Relaxed crystal structures

Mo3CP (Cmcm), relaxed in r2SCAN:
{"group": "Cmcm", "cell": {"a": 3.19, "b": 10.329, "c": 7.752}, "sites": [["Mo", "4c", 0, 0.074, 0.25], ["Mo", "8f", 0, 0.3661, 0.0627], ["P", "4c", 0, 0.7462, 0.25], ["C", "4a", 0, 0, 0]]}

TlCO3 (Cmcm), relaxed in PBEsol:
{"group": "Cmcm", "cell": {"a": 3.955, "b": 8.489, "c": 8.536}, "sites": [["Tl", "4a", 0, 0, 0], ["C", "4c", 0, 0.2845, 0.25], ["O", "4c", 0, 0.1296, 0.25], ["O", "8f", 0, 0.3557, 0.1172]]}

V3CS (Cmcm), relaxed in r2SCAN:
{"group": "Cmcm", "cell": {"a": 3.077, "b": 9.945, "c": 7.338}, "sites": [["V", "4c", 0, 0.0688, 0.25], ["V", "8f", 0, 0.3695, 0.0591], ["S", "4c", 0, 0.7427, 0.25], ["C", "4a", 0, 0, 0]]}

Mo2CS2 (Cmcm), relaxed in r2SCAN:
{"group": "Cmcm", "cell": {"a": 3.251, "b": 14.073, "c": 8.551}, "sites": [["Mo", "4a", 0, 0, 0], ["Mo", "4c", 0, 0.4186, 0.25], ["C", "4c", 0, 0.0012, 0.25], ["S", "8f", 0, 0.3676, -0.0061]]}

Mo2CS2 (Cmcm), no spin, relaxed in r2SCAN:
{"group": "Cmcm", "cell": {"a": 2.988, "b": 17.416, "c": 6.133}, "sites": [["Mo", "8f", 0, 0.4192, 0.0149], ["C", "4a", 0, 0, 0], ["S", "4c", 0, 0.8375, 0.25], ["S", "4c", 0, 0.1513, 0.25]]}

AlTiCS2 (Cmcm), relaxed in PBEsol:
{"group": "Cmcm", "cell": {"a": 3.607, "b": 13.052, "c": 8.342}, "sites": [["Ti", "4a", 0, 0, 0], ["Al", "4c", 0, 0.4425, 0.25], ["C", "4c", 0, 0.0035, 0.25], ["S", "8f", 0, 0.3689, 0.0037]]}

Nb2CS2 (Cmmm), relaxed in r2SCAN:
{"group": "Cmmm", "cell": {"a": 3.101, "b": 17.412, "c": 3.313}, "sites": [["Nb", "4i", 0, 0.4179, 0], ["C", "2a", 0, 0, 0], ["S", "4j", 0, 0.1512, 0.5]]}

V2CS2 (Cmmm), no spin, relaxed in r2SCAN:
{"group": "Cmmm", "cell": {"a": 2.917, "b": 16.689, "c": 3.128}, "sites": [["V", "4i", 0, 0.4206, 0], ["C", "2a", 0, 0, 0], ["S", "4j", 0, 0.148, 0.5]]}

Mo2COS (Cmcm), relaxed in r2SCAN:
{"group": "Cmcm", "cell": {"a": 2.886, "b": 16.205, "c": 5.875}, "sites": [["Mo", "8f", 0, 0.4119, 0.0194], ["C", "4a", 0, 0, 0], ["O", "4c", 0, 0.8547, 0.25], ["S", "4c", 0, 0.1696, 0.25]]}
